Relaxed structures from a DFT study of a free-standing (001) film of 6 cation layers cut from rutile (P42/mnm) GeO2; bare

They can include metastable forms, forms that only their symmetry keeps from distorting, and reference structures, such as a clean host or a free molecule. Many lattices were held, and may come from another functional. Learned potentials proposed many of the starting structures, and made any amorphous part.

A film (6 Ge and 12 O atoms), relaxed in r2SCAN+rVV10:
18
Lattice="4.4042 0 0 0 4.4042 0 0 0 21.5" pbc="T T F"
O 1.232 1.235 6.994
O 3.17 3.174 6.994
Ge 4.403 0.002 7.393
Ge 2.201 2.204 8.374
O 3.508 0.898 8.658
O 0.894 3.511 8.658
O 1.332 1.335 9.968
O 3.07 3.073 9.968
Ge 4.403 0.002 10.166
Ge 2.201 2.204 11.334
O 3.534 0.871 11.532
O 0.868 3.537 11.532
O 1.306 1.308 12.842
O 3.097 3.1 12.842
Ge 0 0.001 13.126
Ge 2.202 2.203 14.107
O 3.434 0.971 14.506
O 0.969 3.436 14.506
